Relaxed crystal structures

Ti9C7 (P-31m), relaxed in r2SCAN:
{"group": "P-31m", "cell": {"a": 5.319, "c": 7.456}, "sites": [["Ti", "6k", 0.3195, 0, 0.1787], ["Ti", "1b", 0, 0, 0.5], ["Ti", "2d", "1/3", "2/3", 0.5], ["C", "1a", 0, 0, 0], ["C", "6k", 0.6662, 0, 0.3276]]}

Ti9C4 (P31m), relaxed in r2SCAN:
{"group": "P31m", "cell": {"a": 5.274, "c": 7.29}, "sites": [["Ti", "3c", 0.3199, 0, 0.177], ["Ti", "1a", 0, 0, 0.4982], ["Ti", "2b", "1/3", "2/3", 0.4987], ["Ti", "3c", 0.6688, 0, 0.8323], ["C", "1a", 0, 0, -0.0068], ["C", "3c", 0.6643, 0, 0.3411]]}

Ti4GaC5 (P3m1), relaxed in r2SCAN:
{"group": "P3m1", "cell": {"a": 3.092, "c": 12.814}, "sites": [["C", "1a", 0, 0, 0], ["Ti", "1b", "1/3", "2/3", 0.0862], ["C", "1c", "2/3", "1/3", 0.1886], ["Ti", "1a", 0, 0, 0.2838], ["C", "1b", "1/3", "2/3", 0.3819], ["Ti", "1c", "2/3", "1/3", 0.4783], ["C", "1a", 0, 0, 0.5761], ["Ti", "1b", "1/3", "2/3", 0.6729], ["C", "1c", "2/3", "1/3", 0.7715], ["Ga", "1a", 0, 0, 0.8498]]}

Ti4GeC5 (P3m1), relaxed in r2SCAN:
{"group": "P3m1", "cell": {"a": 3.097, "c": 12.749}, "sites": [["C", "1a", 0, 0, 0], ["Ti", "1b", "1/3", "2/3", 0.0843], ["C", "1c", "2/3", "1/3", 0.1878], ["Ti", "1a", 0, 0, 0.2822], ["C", "1b", "1/3", "2/3", 0.3819], ["Ti", "1c", "2/3", "1/3", 0.4759], ["C", "1a", 0, 0, 0.5786], ["Ti", "1b", "1/3", "2/3", 0.6675], ["C", "1c", "2/3", "1/3", 0.7823], ["Ge", "1a", 0, 0, 0.8546]]}

Ti15C8 (Cm), relaxed in r2SCAN:
{"group": "Cm", "cell": {"a": 5.288, "b": 9.147, "c": 12.405, "beta": 98.26}, "sites": [["C", "2a", 0, 0, 0], ["Ti", "2a", 0.7135, 0, 0.106], ["Ti", "4b", 0.6936, 0.3403, 0.1097], ["C", "2a", 0.3998, 0, 0.2058], ["C", "4b", 0.3996, 0.3323, 0.2058], ["Ti", "2a", 0.0853, 0, 0.3031], ["Ti", "4b", 0.1052, 0.34, 0.3004], ["C", "2a", 0.7996, 0, 0.4077], ["Ti", "2a", 0.5155, 0, 0.5153], ["Ti", "4b", 0.4957, 0.3397, 0.5156], ["C", "2a", 0.2029, 0, 0.6117], ["C", "4b", 0.2003, 0.3324, 0.6117], ["Ti", "2a", 0.8997, 0, 0.7062], ["Ti", "4b", 0.8996, 0.3334, 0.7058], ["Ti", "2a", 0.2976, 0, 0.9044], ["Ti", "4b", 0.3003, 0.3344, 0.9043]]}

Ti6Ga3C2 (P63/mcm), relaxed in r2SCAN:
{"group": "P6_3/mcm", "cell": {"a": 5.282, "c": 13.404}, "sites": [["Ti", "12k", 0.3451, 0, 0.0871], ["Ga", "6g", 0.6642, 0, 0.25], ["C", "4d", "1/3", "2/3", 0]]}
